Relaxed structures from a DFT study of these cases:
- an inhibitor layer of aniline (bound by aniline + F* → C6H6N* + HF) on amorphous SiO2 with 4.1 F per nm²
- a full inhibitor layer of aniline (bound by aniline + F* → C6H6N* + HF) on amorphous SiO2 with 4.1 F per nm²

They can include metastable forms and reference structures, such as a clean host or a free molecule. Learned potentials proposed many of the starting structures, and made any amorphous part.

A slab (C24F2H30N4O54Si29), relaxed in r2SCAN+rVV10 with the first 34 atoms held:
143
Lattice="12.0481 0 0 -0.1842 12.0409 0 0 0 30" pbc="T T F"
H 6.495 8.504 6
H 1.397 2.37 6.221
H 5.891 4.253 6.189
H 11.44 11.547 6.235
O 0.269 11.591 6.618
O 0.771 2.226 6.933
O 8.161 3.645 7.092
H 10.633 4.226 7.212
Si 6.606 3.958 7.436
Si 6.571 8.685 7.449
Si 0.771 0.764 7.654
O 7.192 10.182 7.744
H 2.94 4.14 7.884
Si 9.444 3.98 8.027
O 5.941 2.668 8.148
O 7.549 7.546 8.092
O 5.076 8.57 8.086
O 2.237 0.405 8.21
O 6.488 5.182 8.481
O 9.145 0.083 8.704
O 11.695 0.874 8.784
O 9.067 5.368 8.81
O 3.884 10.753 8.875
O 9.703 2.679 8.951
Si 7.654 6.183 8.968
Si 7.948 10.878 9.001
Si 3.326 0.06 9.346
Si 10.2 1.178 9.301
Si 4.285 9.267 9.312
O 8.806 9.659 9.647
O 2.968 8.441 9.835
O 6.863 11.426 10.101
O 5.329 9.28 10.562
O 2.308 11.819 10.685
Si 3.023 4.3 9.326
O 3.058 5.896 9.44
O 4.475 1.159 9.66
Si 5.363 2.511 9.662
O 4.38 3.736 9.995
O 1.802 3.614 10.147
O 7.311 6.457 10.518
Si 2.868 7.014 10.56
O 6.545 2.626 10.778
O 10.336 1.105 10.909
O 1.415 6.743 11.233
Si 9.2 9.479 11.214
O 10.668 10.044 11.5
O 11.748 3.26 11.572
O 4.139 7.032 11.579
Si 1.319 3.314 11.665
O 9.012 7.969 11.736
Si 7.095 11.487 11.71
O 9.04 3.176 11.801
Si 10.456 2.363 11.937
Si 4.969 8.401 11.927
Si 7.596 2.446 11.996
Si 7.663 7.084 11.956
Si 2.012 0.285 12.136
O 7.924 0.867 12.073
O 8.165 10.353 12.096
O 1.992 1.925 12.207
O 0.317 11.843 12.354
O 6.417 7.978 12.511
O 1.731 4.567 12.645
Si 1.188 6.115 12.716
O 5.86 11.277 12.736
Si 11.393 10.653 12.814
O 3.99 9.243 12.889
O 7.97 5.943 13.046
O 2.758 11.592 13.236
O 11.724 6.063 13.311
O 10.717 1.863 13.446
O 0.175 9.394 13.389
O 7.032 2.813 13.475
O 1.905 7.236 13.653
O 10.33 11.325 13.855
Si 3.348 10.265 13.974
H 7.829 9.986 14.17
Si 1.111 8.485 14.358
Si 5.913 11.309 14.386
Si 10.223 0.761 14.526
H 0.947 1.734 14.509
H 5.795 4.778 14.503
Si 8.391 5.99 14.612
O 8.675 1.105 14.845
Si 7.279 1.913 14.817
O 9.749 6.839 14.846
O 6.118 0.8 14.898
Si 11.314 6.435 14.86
O 2.244 9.503 14.887
N 7.249 10.385 14.896
H 3.422 4.336 14.958
F 8.724 4.484 14.961
O 4.526 10.727 14.96
H 3.338 1.712 15.114
C 5.244 5.436 15.166
H 0.006 4.257 15.387
C 3.904 5.186 15.429
O 0.075 7.768 15.383
C 1.259 1.339 15.469
H 9.584 9.307 15.509
N 7.253 6.745 15.604
C 2.603 1.347 15.821
N 11.689 5.091 15.825
C 5.885 6.515 15.78
N 10.985 0.915 16.038
F 7.112 2.807 16.091
H 7.613 7.511 16.16
C 7.805 10.323 16.17
C 3.181 6.005 16.291
C 0.294 0.865 16.363
C 9.057 9.722 16.36
H 2.141 5.795 16.508
C 5.148 7.364 16.61
H 10.376 0.758 16.831
C 3.808 7.107 16.86
C 3.009 0.895 17.07
H 5.638 8.219 17.066
C 11.585 5.011 17.22
H 6.163 11.31 17.167
H 4.057 0.913 17.341
C 7.142 10.857 17.283
H 0.827 3.297 17.375
H 10.276 6.719 17.414
H 3.254 7.769 17.515
C 0.708 0.399 17.615
C 9.633 9.67 17.622
H 10.608 9.207 17.736
C 0.212 4.006 17.918
C 10.821 5.939 17.935
C 2.05 0.423 17.962
H 12.012 0.03 18.314
C 7.73 10.804 18.539
C 8.978 10.214 18.721
H 2.351 0.064 18.939
C 0.108 3.925 19.299
C 10.735 5.855 19.318
H 7.201 11.226 19.385
H 9.426 10.173 19.706
H 0.637 3.136 19.819
H 10.132 6.58 19.852
C 11.396 4.848 20.009
H 11.319 4.782 21.087
